Relaxed point defects in Ca4GeN4 (P21/c)

Each is one defect in a periodic cell, named by the atoms that it adds and removes. Nearby atoms may have rearranged, and its site needn't be the most stable one. Unless it was free, the lattice is the bulk crystal's, which may come from another functional.

One interstitial O atom (Ca80Ge20N80O), loosely relaxed in r2SCAN:
181
Lattice="-4.9414 6.027 9.947 9.232 12.054 0.011 -4.2906 12.054 -9.958" pbc="T T T"
N 1.573 20.428 -8.784
Ca 3.9 21.564 -8.74
Ca -3.618 12.557 -8.41
Ca -2.156 15.998 -7.676
Ca 0.352 19.024 -7.25
N -4.316 14.552 -6.854
N 4.926 20.57 -6.847
Ca 1.805 15.583 -6.519
Ca 1.805 21.618 -6.514
N -3.37 11.376 -6.181
Ca 3.519 18.554 -6.171
N -0.706 14.966 -6.074
N -3.386 17.414 -6.12
N -0.709 20.993 -6.069
Ca 3.531 24.598 -6.132
Ge -4.416 15.94 -5.59
Ge 4.871 21.945 -5.518
Ca -2.632 7.503 -5.419
Ca -2.65 13.494 -5.395
Ca -2.633 19.553 -5.411
N 1.744 13.585 -5.126
N 1.746 19.625 -5.111
N 1.691 25.616 -5.148
N 3.217 16.562 -4.827
N 3.225 22.596 -4.837
Ca -1.632 10.581 -4.556
Ca -1.614 16.602 -4.541
Ge 0.092 8.198 -4.448
Ge 0.097 14.226 -4.448
Ge 0.094 20.262 -4.442
N -3.558 9.174 -3.9
N -3.512 15.249 -3.908
N 5.659 15.177 -3.875
N -0.898 6.703 -3.812
Ca 1.437 11.594 -3.778
N -0.874 12.719 -3.824
Ca 1.445 17.635 -3.772
N -0.888 18.751 -3.822
Ca 1.417 23.628 -3.783
O -4.081 13.868 -3.589
Ca -6.251 14.555 -3.419
Ca 3.151 14.562 -3.431
Ca 3.191 20.629 -3.421
N 0.035 9.561 -3.108
N 0.041 15.592 -3.112
N 0.013 21.622 -3.102
Ca -4.597 11.267 -2.769
Ca 4.596 11.122 -2.689
Ca -4.685 17.192 -2.696
Ca 4.597 17.152 -2.693
Ca -2.126 8.129 -2.286
Ca -2.129 14.061 -2.273
Ca 7.108 14.136 -2.273
Ca -2.119 20.16 -2.283
N 2.448 6.551 -1.863
N 2.454 12.573 -1.866
N -6.775 18.603 -1.893
N 2.455 18.609 -1.864
N 2.386 24.638 -1.865
Ca -0.68 5.526 -1.549
Ca -0.653 11.522 -1.541
Ca -0.676 17.565 -1.548
Ca -0.659 23.605 -1.543
Ca 1.046 8.574 -1.196
N 3.378 9.71 -1.156
Ca 1.045 14.602 -1.202
N -5.857 15.747 -1.173
N 3.373 15.741 -1.159
Ca 1.047 20.633 -1.208
N 3.38 21.791 -1.194
Ca 1.025 26.662 -1.172
N -3.124 12.093 -1.07
N 6.052 12.162 -1.088
N -3.192 18.191 -1.109
N 6.048 18.196 -1.092
N -3.186 24.216 -1.094
Ge 2.383 5.192 -0.523
Ge 2.394 11.21 -0.525
Ca -5.082 13.593 -0.511
Ge -6.846 17.246 -0.541
Ge 2.388 17.244 -0.53
Ge 2.384 23.269 -0.541
Ca 4.123 7.572 -0.427
Ca 4.124 13.599 -0.432
Ca -5.109 19.633 -0.44
Ca 4.119 19.635 -0.437
N -0.74 19.566 -0.154
N -0.739 7.519 -0.144
N -0.723 13.524 -0.14
N 8.495 13.546 -0.138
N -0.743 25.598 -0.138
N -8.495 16.601 0.13
N 0.739 16.594 0.142
N 0.735 4.544 0.15
N 0.75 10.557 0.155
N 0.744 22.611 0.152
Ca -4.125 10.507 0.409
Ca 5.118 10.514 0.446
Ca -4.121 16.536 0.427
Ca 5.107 16.546 0.437
Ca -4.122 22.57 0.439
Ge -2.389 6.874 0.526
Ge -2.369 12.864 0.539
Ge 6.849 12.898 0.543
Ge -2.387 18.921 0.522
Ge -2.387 24.95 0.534
N 3.178 5.926 1.109
N 3.191 11.946 1.101
N -6.043 11.961 1.067
N -3.362 14.387 1.123
N -6.048 17.983 1.081
N 3.183 17.98 1.099
Ca -1.051 3.477 1.186
N -3.372 8.371 1.16
Ca -1.045 9.508 1.203
N 5.863 14.404 1.164
Ca -1.043 15.52 1.186
N -3.369 20.425 1.154
Ca -1.04 21.557 1.194
Ca 0.67 6.54 1.548
Ca 0.69 12.563 1.549
Ca 0.675 18.596 1.54
Ca 0.685 24.62 1.544
N -2.446 5.508 1.867
N -2.459 11.524 1.899
N 6.796 11.546 1.888
N -2.445 17.556 1.859
N -2.45 23.588 1.874
Ca 2.127 9.971 2.286
Ca -7.094 15.994 2.258
Ca 2.114 16.006 2.279
Ca 2.127 22.034 2.276
Ca -4.592 12.993 2.662
Ca 4.642 12.981 2.699
Ca -4.593 19.017 2.689
Ca 4.63 19.027 2.697
N -0.023 8.512 3.107
N -0.031 14.549 3.104
N -0.023 20.576 3.104
Ca -3.159 9.571 3.423
Ca -3.134 15.571 3.422
Ca 6.048 15.582 3.422
Ca -1.445 6.519 3.768
N 0.896 11.377 3.816
Ca -1.428 12.514 3.781
N 0.9 17.413 3.818
Ca -1.426 18.544 3.769
N 0.906 23.442 3.814
N -5.642 14.959 3.866
N 3.556 14.964 3.877
N 3.573 20.993 3.885
Ge -0.089 9.876 4.446
Ge -0.084 15.91 4.445
Ge -0.079 21.941 4.442
Ca 1.639 13.524 4.537
Ca 1.65 19.555 4.539
N -3.215 7.56 4.825
N -3.203 13.58 4.829
N -1.737 4.496 5.108
N -1.733 10.526 5.125
N -1.731 16.556 5.116
Ca 2.629 10.582 5.42
Ca 2.636 16.609 5.418
Ca 2.639 22.643 5.416
Ge -4.862 8.206 5.501
Ge 4.348 14.215 5.498
N 0.707 9.139 6.076
N 3.366 12.722 6.141
N 0.714 15.176 6.074
N 3.394 18.751 6.141
Ca -3.527 5.576 6.162
Ca -3.512 11.594 6.175
Ca -1.801 8.539 6.52
Ca -1.797 14.562 6.522
N -4.918 9.566 6.842
N 4.339 15.58 6.84
Ca -0.347 11.12 7.261
Ca 2.158 14.127 7.676
Ca 3.609 17.574 8.414
Ca -3.899 8.583 8.749
N -1.575 9.715 8.797

One interstitial Zn atom (Ca32Ge8N32Zn), relaxed in r2SCAN:
73
Lattice="9.232 -6.027 0.011 -9.232 -6.027 -0.011 4.9414 0 -9.947" pbc="T T T"
N 5.717 -7.469 -9.802
N 5.7 -1.436 -9.798
Ca 10.169 -7.606 -9.582
Ca 0.822 -7.553 -9.495
Ge 11.867 -5.201 -9.464
Ge 2.463 -5.122 -9.457
N 1.637 -9.718 -8.852
N -1.085 -6.11 -8.854
Ca 3.918 -8.647 -8.785
N 8.372 -6.331 -8.849
N 1.502 -3.678 -8.747
Ca 3.967 -2.527 -8.724
Zn 7.457 -4.663 -8.52
Ca -3.596 -5.503 -8.42
Ca 5.017 -5.694 -8.345
N 2.637 -6.505 -8.124
N 11.814 -6.527 -8.087
Ca -2.104 -8.03 -7.694
Ca 7.1 -8.056 -7.645
Ca 9.855 -5.161 -7.227
Ca 0.289 -5.043 -7.219
N 4.913 -9.548 -6.844
N 4.579 -3.528 -6.684
Ca 1.83 -8.502 -6.521
Ca 1.922 -2.556 -6.5
Ca 3.586 -11.58 -6.145
N -0.621 -9.045 -6.095
N -3.401 -6.698 -6.132
N 5.812 -6.673 -6.108
Ca 3.443 -5.553 -6.024
N -0.748 -3.13 -6.034
Ge 4.849 -8.191 -5.502
Ca 6.579 -4.503 -5.548
Ca -2.647 -4.539 -5.395
Ge 4.823 -2.145 -5.442
N 1.779 -10.498 -5.139
N 1.681 -4.508 -5.059
N 3.193 -7.563 -4.798
N 3.201 -1.459 -4.76
Ca -1.648 -7.486 -4.557
Ge 0.114 -9.843 -4.491
Ca 7.579 -7.467 -4.529
Ge 0.051 -3.842 -4.4
N 5.65 -8.923 -3.881
N 8.352 -5.333 -3.926
N 5.686 -2.886 -3.857
N -0.929 -5.355 -3.764
Ca 1.419 -0.424 -3.786
Ca 1.416 -6.5 -3.7
Ca 3.183 -9.56 -3.426
Ca 3.08 -3.47 -3.404
N 0.008 -8.519 -3.1
N 0.024 -2.481 -3.065
Ca 4.617 -6.954 -2.73
Ca -4.629 -6.927 -2.709
Ca 7.198 -3.968 -2.364
Ca -2.119 -3.896 -2.277
N -6.816 -5.479 -1.875
N 2.531 -5.482 -1.832
Ca 8.642 -6.551 -1.561
Ca -0.771 -6.537 -1.558
Ca 1.072 -9.471 -1.219
N 3.391 -8.365 -1.218
N 6.152 -5.946 -1.15
N 3.416 -2.295 -1.186
N -3.26 -5.885 -1.095
Ca 1.085 -3.498 -1.07
Ca 4.324 -4.415 -0.626
Ge -6.829 -6.851 -0.55
Ge 2.439 -6.877 -0.537
Ca -5.157 -4.469 -0.436
N -0.671 -10.564 -0.184
N -0.837 -4.488 -0.193

One interstitial Zn atom (Ca80Ge20N80Zn, charge +2), relaxed in r2SCAN:
181
Lattice="-4.9414 6.027 9.947 9.232 12.054 0.011 -4.2906 12.054 -9.958" pbc="T T T"
N 1.56 20.435 -8.787
Ca 3.854 21.58 -8.768
Ca -3.662 12.632 -8.422
Ca -2.175 15.997 -7.659
Ca 0.338 19.022 -7.249
N -4.323 14.536 -6.852
N 4.879 20.59 -6.85
Ca 1.754 15.575 -6.515
Ca 1.79 21.604 -6.518
Ca 3.492 18.533 -6.155
Ca 3.497 24.568 -6.163
N -3.418 11.388 -6.116
N -0.731 14.951 -6.058
N -3.409 17.398 -6.124
N -0.729 20.988 -6.07
Ca -2.654 7.476 -5.479
Ge -4.389 15.884 -5.504
Ge 4.835 21.927 -5.491
Ca -2.655 13.514 -5.407
Ca -2.651 19.549 -5.422
N 1.714 13.561 -5.124
N 1.716 19.603 -5.114
N 1.71 25.63 -5.126
N 3.175 16.531 -4.829
N 3.2 22.574 -4.8
Ca -1.636 10.557 -4.6
Ca -1.669 16.603 -4.531
Ge 0.07 14.206 -4.442
Ge 0.071 20.251 -4.441
N -0.88 6.631 -3.949
N -3.559 9.129 -3.899
N -3.602 15.15 -3.864
N 5.613 15.122 -3.882
Ca 1.428 11.567 -3.789
N -0.912 12.69 -3.817
Ca 1.407 17.609 -3.768
N -0.916 18.748 -3.821
Ca 1.418 23.649 -3.773
Ca -6.148 14.583 -3.473
Ca 3.109 14.536 -3.423
Ca 3.096 20.572 -3.43
N 0.031 9.5 -3.213
N -0.003 15.561 -3.089
N 0.038 21.615 -3.094
Ca -4.606 11.07 -2.706
Ca 4.591 11.122 -2.708
Ca -4.644 17.141 -2.696
Ca 4.557 17.13 -2.696
Ca -2.105 8.051 -2.345
Ca -2.098 14.134 -2.294
Ca 7.11 14.111 -2.292
Ca -2.121 20.167 -2.282
N 2.421 12.585 -1.876
N -6.778 18.61 -1.888
N 2.437 18.624 -1.868
N 2.438 24.641 -1.863
N 2.456 6.56 -1.833
Ca -0.701 11.564 -1.554
Ca -0.668 5.478 -1.532
Ca -0.696 17.583 -1.541
Ca -0.692 23.619 -1.539
Ca 1.055 8.576 -1.234
N 3.36 9.715 -1.179
Ca 1.024 14.61 -1.174
Ca 1.043 20.651 -1.167
Ca 1.036 26.682 -1.183
N -3.172 12.108 -1.066
N 6.05 12.153 -1.105
N -5.878 15.748 -1.149
N 3.34 15.749 -1.147
N -3.194 18.202 -1.1
N 6.068 18.156 -1.129
N 3.374 21.815 -1.068
N -3.182 24.22 -1.089
Ca -5.037 13.601 -0.661
Ge 2.393 5.185 -0.505
Ge 2.38 11.219 -0.548
Ge -6.864 17.265 -0.542
Ge 2.371 17.262 -0.523
Ca 4.138 19.628 -0.453
Ge 2.378 23.324 -0.523
Ca 4.118 7.578 -0.415
Ca 4.115 13.605 -0.447
Ca -5.114 19.636 -0.426
N -0.719 7.499 -0.19
N 8.476 13.555 -0.152
N -0.749 19.596 -0.15
N -0.814 13.557 -0.101
N -0.75 25.615 -0.148
N 0.725 10.576 0.106
N 0.711 28.681 0.142
N 0.742 4.533 0.158
N 0.725 16.612 0.151
N 0.775 22.683 0.196
Ca 5.097 10.52 0.433
Ca 5.101 16.541 0.434
Ca -4.15 16.578 0.437
Ca -4.12 22.574 0.445
Ge -2.371 6.852 0.489
Ca -4.122 10.489 0.46
Ge 6.833 12.9 0.529
Ge -2.392 18.935 0.529
Ge -2.393 24.96 0.535
Ge -2.441 12.86 0.581
N 3.182 5.915 1.121
N -3.342 8.356 1.097
Ca -1.027 9.502 1.114
N 3.167 11.95 1.085
N -6.079 18 1.092
N 3.177 18.009 1.103
Ca -1.058 3.482 1.199
N -6.008 12.159 1.244
N -3.488 14.378 1.158
N 5.845 14.4 1.157
Ca -1.04 15.562 1.201
N -3.373 20.43 1.174
Ca -1.059 21.579 1.205
Ca 0.666 6.529 1.533
Ca 0.684 12.576 1.532
Ca 0.653 18.606 1.546
Ca 0.632 24.678 1.562
N -2.448 5.512 1.85
N -2.474 11.503 1.934
N 6.771 11.543 1.876
N -2.444 17.553 1.852
N -2.443 23.595 1.871
Zn -5.267 13.95 2.009
Ca -7.252 16.109 2.231
Ca 2.135 9.988 2.271
Ca 2.124 16.019 2.284
Ca 2.054 22.051 2.299
Ca 4.627 12.986 2.691
Ca -4.602 19.011 2.698
Ca 4.642 19.057 2.678
N -0.134 8.536 3.123
N -0.044 14.542 3.1
N 0.011 20.582 3.078
Ca -2.79 9.319 3.402
Ca -4.466 11.879 3.368
Ca -3.1 15.439 3.413
Ca 6.052 15.574 3.426
N -5.643 14.892 3.72
Ca -1.413 6.417 3.784
N 0.922 11.383 3.807
Ca -1.352 12.499 3.799
N 0.883 17.417 3.823
Ca -1.443 18.522 3.773
N 3.565 14.967 3.884
N 3.752 21.244 3.862
N 0.869 23.428 3.852
Ge -0.09 15.903 4.445
Ge -0.12 21.913 4.448
Ge -0.056 9.895 4.466
Ca 1.664 13.534 4.541
Ca 1.657 19.549 4.517
N -3.198 13.464 4.824
N -3.17 7.541 4.851
N -1.752 4.479 5.115
N -1.715 10.533 5.141
N -1.754 16.514 5.102
Ca 2.656 10.589 5.419
Ca 2.639 16.626 5.409
Ge -4.801 8.279 5.48
Ge -4.823 14.147 5.451
Ge 4.361 14.234 5.514
Ca 2.553 22.61 5.507
N 3.406 18.807 6.033
N 0.733 9.157 6.076
N 0.708 15.171 6.068
Ca -3.525 5.577 6.163
N 3.385 12.734 6.158
Ca -3.452 11.5 6.296
Ca -1.777 14.534 6.521
Ca -1.735 8.492 6.552
N 4.314 15.605 6.85
N -4.937 9.562 6.885
Ca -0.313 11.122 7.28
Ca 2.159 14.151 7.68
Ca 3.614 17.578 8.403
Ca -3.894 8.573 8.755
N -1.569 9.719 8.782

One interstitial Zn atom (Ca80Ge20N80Zn, charge +1, atomic moments summing to 0.6 μB), relaxed in r2SCAN:
181
Lattice="-4.9414 6.027 9.947 9.232 12.054 0.011 -4.2906 12.054 -9.958" pbc="T T T"
N 1.517 20.45 -8.784
Ca 3.878 21.604 -8.758
Ca -3.668 12.667 -8.438
Ca -2.158 16.013 -7.683
Ca 0.32 19.052 -7.249
N -4.313 14.554 -6.863
N 4.708 20.588 -6.76
Ca 1.807 15.576 -6.513
Ca 1.839 21.597 -6.496
Ca 3.508 24.587 -6.152
N -3.434 11.408 -6.097
N -0.695 14.974 -6.089
N -3.381 17.409 -6.145
Ca 3.448 18.54 -6.09
N -0.713 20.985 -6.057
Ge -4.369 15.908 -5.515
Ge 4.809 21.96 -5.459
Ca -2.755 7.482 -5.381
Ca -2.634 13.532 -5.43
Ca -2.632 19.545 -5.411
N 1.75 13.582 -5.141
N 1.711 19.61 -5.081
N 1.739 25.643 -5.104
N 3.195 16.538 -4.815
N 3.186 22.616 -4.765
Ca -1.65 10.56 -4.593
Ca -1.641 16.613 -4.554
Ge 0.1 14.224 -4.469
Ge 0.072 20.257 -4.42
N -3.569 9.179 -3.864
N -0.881 12.701 -3.869
N -3.565 15.172 -3.888
N 5.657 15.165 -3.883
N -0.903 6.669 -3.823
Ca 1.459 11.594 -3.812
N -0.908 18.75 -3.796
Ca 1.419 17.61 -3.744
Ca 1.427 23.674 -3.731
Ca 3.164 14.543 -3.435
Ca -6.111 14.594 -3.431
Ca 3.12 20.601 -3.397
N 0.067 9.531 -3.284
N 0.021 15.574 -3.118
N 0.023 21.622 -3.078
Ca -4.626 11.139 -2.704
Ca 4.618 11.131 -2.713
Ca 4.604 17.145 -2.695
Ca -4.608 17.162 -2.705
Ca -2.112 8.096 -2.298
Ca -2.064 14.148 -2.327
Ca 7.117 14.136 -2.286
Ca -2.117 20.163 -2.271
N 2.442 6.552 -1.874
N 2.465 12.583 -1.896
N -6.761 18.638 -1.888
N 2.462 18.631 -1.865
N 2.499 24.662 -1.82
Ca -0.66 5.507 -1.558
Ca -0.639 11.562 -1.595
Ca -0.723 23.612 -1.555
Ca -0.686 17.573 -1.539
Ca 1.044 8.577 -1.274
N 3.38 9.721 -1.205
Ca 1.082 14.628 -1.217
N -5.843 15.787 -1.182
N 3.381 15.753 -1.167
Ca 1.053 20.652 -1.172
N -3.118 12.155 -1.129
N 6.053 12.168 -1.096
N -3.173 18.187 -1.085
N 6.064 18.194 -1.104
N 3.386 21.804 -1.102
N -3.217 24.237 -1.113
Ca 1.085 26.671 -1.095
Ge 2.403 11.216 -0.562
Ge 2.399 5.193 -0.528
Ca -4.995 13.647 -0.528
Ge -6.841 17.285 -0.549
Ge 2.404 17.259 -0.533
Ge 2.405 23.31 -0.502
Ca 4.096 7.588 -0.449
Ca 4.129 13.606 -0.441
Ca -5.088 19.647 -0.444
Ca 4.14 19.635 -0.431
N -0.716 7.52 -0.183
N -0.678 13.555 -0.196
N 8.477 13.582 -0.159
N -0.807 25.659 -0.192
N -0.722 19.565 -0.14
N 0.753 4.545 0.145
N 0.754 10.559 0.085
N 0.758 16.61 0.135
N -8.503 16.672 0.136
N 0.766 22.677 0.172
Ca -4.037 10.492 0.391
Ca 5.108 10.528 0.433
Ca 5.124 16.548 0.433
Ca -4.102 22.589 0.444
Ge -2.361 6.872 0.51
Ge -2.301 12.896 0.474
Ge 6.843 12.915 0.53
Ca -4.139 16.541 0.452
Ge -2.375 18.917 0.533
Ge -2.445 25.008 0.489
N 3.196 5.932 1.102
N -3.332 8.375 1.145
N 3.184 11.948 1.081
N -3.305 14.371 1.147
N -6.05 18.031 1.089
N 3.205 17.986 1.095
Ca -1.045 3.507 1.192
Ca -0.99 9.499 1.172
N -5.876 11.924 1.167
N 5.853 14.407 1.17
Ca -1.007 15.534 1.183
N -3.339 20.441 1.156
Ca -1.033 21.525 1.194
Ca 0.689 6.547 1.532
Ca 0.693 12.55 1.51
Ca 0.714 18.595 1.545
Ca 0.246 24.54 1.573
N -2.291 11.537 1.836
N -2.33 23.637 1.824
N -2.427 5.515 1.852
N 6.793 11.553 1.875
N -2.45 17.55 1.869
Zn -6.421 13.639 1.961
Ca -7.219 16.199 2.232
Ca 2.155 9.973 2.279
Ca 2.154 16 2.273
Ca 2.144 22.082 2.3
Ca 4.649 12.985 2.702
Ca -4.582 19.049 2.68
Ca 4.653 19.019 2.692
Ca -4.121 12.753 2.752
N -0.015 8.517 3.104
N 0.02 14.54 3.084
N -0.014 20.576 3.098
Ca -3.05 9.481 3.428
Ca -3.12 15.581 3.395
Ca 6.087 15.58 3.438
N -5.739 14.731 3.665
Ca -1.408 6.476 3.77
N 0.941 11.373 3.817
Ca -1.273 12.502 3.822
N 0.921 17.415 3.799
Ca -1.408 18.543 3.757
N 0.866 23.447 3.837
N 3.599 14.967 3.89
N 3.609 21.003 3.873
Ge -0.05 9.868 4.45
Ge -0.057 15.908 4.421
Ge -0.093 21.927 4.448
Ca 1.701 13.532 4.53
Ca 1.672 19.558 4.525
N -3.183 7.549 4.829
N -3.176 13.543 4.795
N -1.722 4.504 5.114
N -1.699 10.526 5.118
N -1.716 16.543 5.079
Ca 2.658 10.587 5.417
Ge -4.864 14.124 5.415
Ca 2.663 16.619 5.406
Ca 2.646 22.63 5.408
Ge -4.834 8.206 5.493
Ge 4.39 14.239 5.53
N 0.729 15.178 6.048
N 0.734 9.143 6.079
N 3.41 18.758 6.124
Ca -3.496 5.568 6.179
Ca -3.482 11.555 6.181
N 3.403 12.73 6.153
Ca -1.766 8.517 6.529
Ca -1.783 14.571 6.495
N -4.902 9.566 6.833
N 4.339 15.592 6.875
Ca -0.335 11.122 7.26
Ca 2.181 14.166 7.661
Ca 3.615 17.579 8.4
Ca -3.888 8.59 8.738
N -1.549 9.726 8.795

One interstitial B atom (BCa32Ge8N32, charge +3), loosely relaxed in r2SCAN:
73
Lattice="9.232 -6.027 0.011 -9.232 -6.027 -0.011 4.9414 0 -9.947" pbc="T T T"
N 5.723 -1.598 -9.758
N 5.453 -7.235 -9.717
Ca 0.884 -7.569 -9.606
Ge 2.473 -5.059 -9.594
Ca 9.994 -7.593 -9.482
B 4.372 -6.288 -9.401
Ge 11.77 -5.26 -9.395
N -1.016 -6.199 -8.851
N 8.105 -6.112 -8.853
N 1.583 -9.736 -8.76
Ca 3.873 -8.802 -8.705
N 1.601 -3.702 -8.737
Ca 3.937 -2.551 -8.672
N 3.128 -6.588 -8.621
Ca -3.581 -5.572 -8.408
N 11.703 -6.606 -8.052
Ca 6.089 -5.195 -8.026
Ca -2.097 -8.092 -7.677
Ca 6.985 -8.116 -7.649
Ca 9.581 -5.174 -7.221
Ca 0.186 -4.967 -7.212
N 4.971 -9.559 -6.834
N 4.914 -3.537 -6.761
Ca 1.694 -8.661 -6.467
Ca 1.823 -2.477 -6.494
Ca 3.509 -5.579 -6.316
Ca 3.513 -11.599 -6.172
N -3.391 -6.696 -6.189
N -0.764 -9.269 -6.072
N 5.845 -6.657 -6.105
N -0.753 -3.088 -6.086
Ge 4.838 -8.178 -5.513
Ge 4.867 -2.139 -5.479
Ca -2.689 -4.556 -5.405
N 1.706 -4.522 -5.189
Ca 6.536 -4.541 -5.198
N 1.713 -10.557 -5.09
N 3.155 -7.553 -4.933
N 3.214 -1.512 -4.81
Ca -1.641 -7.525 -4.661
Ca 7.562 -7.478 -4.529
Ge 0.072 -3.853 -4.469
Ge 0.051 -9.936 -4.413
N 5.581 -8.901 -3.866
N -0.934 -5.355 -3.868
Ca 1.441 -6.473 -3.819
N 5.688 -2.815 -3.82
N 8.323 -5.377 -3.718
Ca 1.415 -0.49 -3.748
Ca 3.178 -3.543 -3.455
Ca 3.088 -9.529 -3.443
N 0 -8.512 -3.13
N -0.01 -2.538 -3.09
Ca -4.679 -6.915 -2.755
Ca 4.542 -6.958 -2.658
Ca -2.165 -3.856 -2.402
Ca 7.082 -3.986 -2.21
Ca -0.896 -6.637 -1.895
N 2.471 -5.487 -1.899
N -6.898 -5.514 -1.809
Ca 8.599 -6.581 -1.525
Ca 0.975 -9.513 -1.211
N -3.255 -5.736 -1.211
Ca 1.081 -3.542 -1.227
N 3.429 -2.343 -1.18
N 6.014 -5.97 -1.064
N 3.154 -8.352 -1.037
Ge -6.827 -6.927 -0.53
Ge 2.302 -6.753 -0.513
Ca -5.231 -4.474 -0.457
Ca 4.152 -4.475 -0.426
N -0.74 -10.649 -0.133
N -0.569 -4.895 -0.025

One interstitial B atom (BCa32Ge8N32, charge +1), loosely relaxed in r2SCAN:
73
Lattice="9.232 -6.027 0.011 -9.232 -6.027 -0.011 4.9414 0 -9.947" pbc="T T T"
N 5.737 -7.48 -9.769
N 5.684 -1.455 -9.758
Ca 10.205 -7.627 -9.597
Ca 0.829 -7.528 -9.43
Ge 11.832 -5.157 -9.413
Ge 2.5 -5.127 -9.406
N 1.642 -9.673 -8.755
Ca 3.93 -8.584 -8.799
N 8.367 -6.529 -8.843
N -1.108 -6.107 -8.812
N 1.516 -3.677 -8.72
Ca 3.876 -2.489 -8.715
Ca -3.598 -5.474 -8.392
Ca 5.19 -5.509 -8.312
B 7.796 -5.44 -8.328
N 2.655 -6.495 -8.073
N 11.757 -6.5 -8.04
N 7.472 -4.258 -7.891
Ca -2.269 -8.05 -7.751
Ca 7.022 -8.172 -7.608
Ca 0.295 -5.058 -7.17
Ca 9.914 -5.065 -7.111
N 4.864 -9.488 -6.789
N 4.639 -3.473 -6.738
Ca 2.105 -8.464 -6.489
Ca 1.866 -2.517 -6.464
Ca 3.596 -11.571 -6.11
N -3.384 -6.68 -6.09
N 5.864 -6.654 -6.107
Ca 3.468 -5.486 -6.025
N -0.751 -3.129 -6.011
Ca 6.614 -4.52 -5.568
Ge 4.9 -8.125 -5.437
Ca -2.646 -4.509 -5.351
Ge 4.812 -2.132 -5.434
N 1.797 -10.406 -5.094
N 1.696 -4.473 -5.021
N 3.257 -7.479 -4.727
N 3.195 -1.437 -4.736
Ge 0.102 -9.703 -4.472
Ca 7.619 -7.434 -4.512
Ca -1.708 -7.413 -4.436
Ge 0.058 -3.813 -4.37
N 8.37 -5.266 -3.934
N 5.671 -2.883 -3.87
N 5.696 -8.873 -3.838
Ca 1.413 -0.352 -3.765
Ca 1.403 -6.474 -3.709
N -0.925 -5.318 -3.73
Ca 3.258 -9.529 -3.388
Ca 3.106 -3.45 -3.361
N -0.05 -8.447 -3.003
N 0.035 -2.439 -3.047
Ca 4.637 -6.869 -2.698
Ca -4.651 -6.932 -2.649
Ca 7.136 -3.943 -2.343
Ca -2.13 -3.888 -2.238
N -6.818 -5.488 -1.831
N 2.492 -5.479 -1.765
Ca -0.736 -6.51 -1.508
Ca 8.627 -6.524 -1.516
Ca 1.044 -9.519 -1.232
N 3.406 -8.383 -1.246
N -3.245 -5.879 -1.053
N 6.09 -5.874 -1.084
Ca 1.051 -3.472 -1.098
N 3.4 -2.307 -1.117
Ge 2.384 -6.963 -0.633
Ge -6.837 -6.85 -0.508
Ca -5.155 -4.474 -0.386
Ca 4.17 -4.386 -0.379
N -0.816 -4.455 -0.156
N -0.69 -10.56 -0.139

One interstitial B atom (BCa32Ge8N32, charge +2, atomic moments summing to 0.4 μB), loosely relaxed in r2SCAN:
73
Lattice="9.232 -6.027 0.011 -9.232 -6.027 -0.011 4.9414 0 -9.947" pbc="T T T"
N 5.734 -7.473 -9.78
N 5.675 -1.444 -9.776
Ca 10.197 -7.623 -9.599
Ca 0.82 -7.522 -9.432
Ge 2.502 -5.127 -9.406
Ge 11.831 -5.148 -9.417
Ca 3.928 -8.574 -8.808
N 8.361 -6.505 -8.826
N -1.12 -6.099 -8.823
N 1.641 -9.67 -8.746
N 1.519 -3.675 -8.728
Ca 3.869 -2.489 -8.729
Ca -3.611 -5.464 -8.408
Ca 5.192 -5.506 -8.313
B 7.801 -5.417 -8.294
N 2.651 -6.498 -8.076
N 11.769 -6.497 -8.048
N 7.507 -4.236 -7.826
Ca 6.934 -2.012 -7.776
Ca 7.021 -8.165 -7.611
Ca 0.29 -5.052 -7.179
Ca 9.947 -5.114 -7.139
N 4.836 -9.487 -6.785
N 4.633 -3.475 -6.738
Ca 2.135 -8.459 -6.511
Ca 1.879 -2.535 -6.472
Ca 3.612 -11.581 -6.114
N -3.377 -6.678 -6.1
N 5.856 -6.656 -6.102
Ca 3.455 -5.492 -6.034
N -0.755 -3.13 -6.013
Ca 6.578 -4.53 -5.56
Ge 4.892 -8.126 -5.434
Ca -2.648 -4.507 -5.357
Ge 4.819 -2.13 -5.444
N 1.752 -10.409 -5.111
N 1.697 -4.469 -5.019
N 3.249 -7.485 -4.724
N 3.207 -1.436 -4.741
Ca 7.607 -7.452 -4.518
Ca -1.714 -7.399 -4.451
Ge 0.058 -3.815 -4.375
Ge 0.173 -9.83 -4.307
N 8.35 -5.283 -3.908
N 5.687 -2.874 -3.881
N 5.691 -8.878 -3.839
Ca 1.418 -6.457 -3.705
N -0.921 -5.324 -3.729
Ca 1.435 -0.442 -3.742
Ca 3.285 -9.529 -3.377
Ca 3.124 -3.464 -3.361
N -0.019 -8.458 -3.059
N 0.026 -2.435 -3.055
Ca -4.642 -6.925 -2.653
Ca 4.637 -6.867 -2.692
Ca 7.086 -3.937 -2.314
Ca -2.133 -3.881 -2.238
N -6.823 -5.475 -1.847
N 2.499 -5.469 -1.763
Ca -0.74 -6.481 -1.499
Ca 8.612 -6.519 -1.52
Ca 1.057 -9.508 -1.21
N 3.402 -8.38 -1.237
N -3.233 -5.886 -1.056
N 6.076 -5.856 -1.083
Ca 1.048 -3.464 -1.116
N 3.395 -2.3 -1.132
Ge 2.386 -6.949 -0.63
Ge -6.84 -6.842 -0.523
Ca -5.142 -4.477 -0.39
Ca 4.158 -4.376 -0.363
N -0.699 -10.542 -0.159
N -0.81 -4.458 -0.157
